Relaxed point defects in BaTiO3 (R3m)

Each is one defect in a periodic cell, named by the atoms that it adds and removes. Nearby atoms may have rearranged, and its site needn't be the most stable one. Unless it was free, the lattice is the bulk crystal's, which may come from another functional.

One O vacancy (Ba12O35Ti12, charge +2), loosely relaxed in r2SCAN:
59
Lattice="-5.6801 6.5588 -4.6628 2.84 8.1985 4.6628 5.6801 6.5588 -4.6628" pbc="T T T"
O 1.423 12.318 -7.103
Ti -0.004 13.13 -5.763
Ti 2.853 8.215 -5.747
O -1.431 8.988 -4.783
O 1.446 9.002 -4.774
O -0.004 11.514 -4.781
O 1.384 13.932 -4.779
O 2.84 16.406 -4.771
O 4.226 9.071 -4.715
Ba -2.799 11.48 -4.694
Ba 2.797 11.492 -4.732
Ba 0.028 16.387 -4.709
Ti 5.898 9.716 -3.672
Ti 2.901 14.723 -3.483
Ti -2.862 4.942 -3.401
Ti 2.867 4.892 -3.431
Ti 0.019 9.829 -3.432
O -1.372 10.63 -2.453
O 1.478 10.65 -2.459
O 6.98 10.662 -2.454
O 2.872 13.069 -2.466
O 4.216 15.544 -2.452
O -1.462 5.735 -2.43
O 1.426 5.69 -2.433
O 4.223 5.719 -2.448
Ba -2.818 8.205 -2.355
O 0.002 8.22 -2.433
Ba 2.814 8.155 -2.362
O 5.592 8.305 -2.449
Ba -0.017 13.11 -2.381
Ba 5.727 13.153 -2.355
O 1.424 15.548 -2.422
Ba 2.849 18.038 -2.354
Ti 0.146 16.309 -1.194
Ti 0.008 6.54 -1.1
Ti -2.846 11.481 -1.094
Ti 2.679 11.572 -1.043
O 2.873 9.886 -0.205
O 4.233 12.245 -0.204
O 1.444 2.446 -0.108
O 1.372 7.337 -0.119
O -1.417 7.367 -0.095
O 4.266 7.368 -0.108
O -1.464 12.277 -0.118
O 1.388 12.321 -0.062
O 7.122 12.278 -0.108
O -0.003 14.783 -0.12
O 5.69 14.797 -0.118
O -0.076 4.915 -0.043
Ba -0.004 9.826 -0.016
Ba 2.879 14.769 -0.013
Ti 2.861 8.2 1.22
O 2.843 6.59 2.214
O 1.455 9.028 2.218
O 4.236 9.007 2.207
O -0.019 11.516 2.229
O 5.677 11.484 2.21
Ba 2.844 11.471 2.275
Ba 2.838 8.174 4.629

Ti in place of one O atom (Ba12O35Ti13, charge +6), loosely relaxed in r2SCAN:
60
Lattice="-5.6801 6.5588 -4.6628 2.84 8.1985 4.6628 5.6801 6.5588 -4.6628" pbc="T T T"
O 1.37 12.483 -7.136
Ba 0.005 9.902 -7.014
Ti -0.14 13.012 -5.777
Ba 2.684 11.782 -4.995
O 4.195 9.381 -4.922
O -1.347 9.028 -4.754
O 2.87 6.671 -4.742
Ba -2.777 11.453 -4.654
O 0.033 11.542 -4.746
O -1.409 13.927 -4.697
O 1.421 14.077 -4.716
O 2.856 16.498 -4.744
Ba 0.017 6.576 -4.636
Ba 5.627 6.693 -4.633
O 4.166 13.963 -4.632
O 1.703 9.09 -4.513
Ti 2.758 15.047 -3.732
Ti -2.903 4.989 -3.506
Ti 3.32 9.645 -3.38
Ti -0.012 9.785 -3.409
O 4.935 8.743 -2.63
O 4.029 11.155 -2.616
Ba -0.038 3.339 -2.367
O 1.416 5.58 -2.449
O -1.474 5.821 -2.417
O -0.056 8.213 -2.362
Ba -2.828 8.283 -2.427
O 1.631 10.528 -2.448
O -1.279 10.674 -2.422
Ba -0.003 13.145 -2.381
O 1.466 15.551 -2.391
O 4.263 5.75 -2.344
Ba 5.697 13.193 -2.337
O 4.225 15.611 -2.345
Ba 2.542 7.686 -1.979
Ti 0.14 16.347 -1.19
Ti 5.609 16.285 -1.238
Ti -2.851 11.702 -1.128
Ti -0.168 6.599 -1.046
Ti 2.802 11.363 -0.978
O 1.465 12.36 -0.209
O 0.009 4.994 -0.091
O 2.852 9.814 -0.054
Ba 5.65 9.847 -0.107
O 4.25 12.296 -0.128
O 7.137 12.34 -0.075
O -1.45 12.399 -0.116
O 0.013 14.852 -0.127
O 1.44 2.508 -0.036
O 1.239 7.35 0.024
Ba -0.007 9.9 -0.013
Ti 0.291 3.471 1.001
Ti 5.619 12.989 1.188
Ti 2.874 8.257 1.318
O -0.086 11.639 2.148
O 5.708 11.46 2.207
O 1.421 4.135 2.273
O 2.837 6.6 2.28
O 4.236 9.027 2.267
O 1.434 9.085 2.292
